Relaxed point defects in MnCuAs (Pnma)

Each is one defect in a periodic cell, named by the atoms that it adds and removes. Nearby atoms may have rearranged, and its site needn't be the most stable one. Unless it was free, the lattice is the bulk crystal's, which may come from another functional.

One interstitial Mg atom (As24Cu24MgMn24, net moment 1.6 μB), relaxed in r2SCAN with the lattice free:
73
Lattice="-6.5962 0.0133 7.1847 13.2859 0.1246 0.0804 13.2943 11.5906 -14.3791" pbc="T T T"
As 15.017 10.691 -11.65
As 21.768 10.946 -11.594
Cu 12.56 10.697 -11.234
Cu 19.161 10.83 -11.129
Cu 14.083 8.739 -10.313
Cu 20.75 8.945 -10.309
As 11.584 8.752 -9.918
As 18.271 8.823 -9.943
Mn 9.753 10.686 -9.504
Mn 16.437 10.73 -9.505
Mg 13.085 10.72 -8.515
Mn 19.739 10.836 -8.433
As 8.293 8.785 -8.124
As 15.002 8.803 -8.022
Cu 10.726 8.724 -7.599
Cu 17.539 8.945 -7.641
Cu 9.075 6.797 -6.828
Cu 16.274 6.945 -6.791
Cu 9.221 10.695 -6.773
Cu 15.967 10.798 -6.757
Mn 13.885 6.982 -6.627
As 11.525 6.754 -6.305
As 18.528 6.942 -6.321
As 11.693 10.686 -6.261
As 18.419 10.837 -6.262
Mn 6.933 4.841 -5.956
Mn 6.996 8.802 -5.923
Mn 13.845 9.301 -5.741
Mn 10.218 4.876 -4.888
Mn 16.816 4.985 -4.908
Mn 10.228 8.754 -4.877
Mn 17.046 8.916 -4.862
As 8.385 6.829 -4.478
As 15.108 7.058 -4.516
Cu 5.939 6.839 -4.113
Cu 12.626 6.947 -4.093
Cu 7.399 4.892 -3.169
Cu 14.102 5.044 -3.235
As 4.864 4.851 -2.817
As 11.622 5 -2.747
Mn 3.023 2.935 -2.363
Mn 3.045 6.826 -2.373
Mn 9.688 3.065 -2.318
Mn 9.762 6.873 -2.32
Mn 6.025 6.696 -1.51
Mn 13.162 6.964 -1.355
Mn 6.411 2.953 -1.305
Mn 13.037 3.104 -1.263
As 1.629 4.867 -0.984
As 1.604 1.023 -0.922
As 8.291 1.095 -0.89
As 8.223 5.031 -0.862
Cu 4.074 4.839 -0.466
Cu 10.767 4.903 -0.476
Cu 4.075 0.969 -0.448
Cu 10.746 1.156 -0.378
Cu 2.543 2.939 0.378
Cu 9.165 3.063 0.396
As 4.996 2.876 0.856
As 11.699 3.091 0.912
Mn 6.783 4.604 1.241
Mn 0.278 1.043 1.253
Mn 6.923 1.045 1.319
Mn 3.578 1.038 2.329
Mn 10.32 1.233 2.338
As 1.748 2.997 2.686
As 8.367 3.085 2.716
Cu -0.707 2.968 3.125
Cu 5.836 3.026 3.203
Cu 0.827 1.066 3.99
Cu 7.405 1.2 4.065
As -1.672 1.058 4.445
As 4.94 1.134 4.515
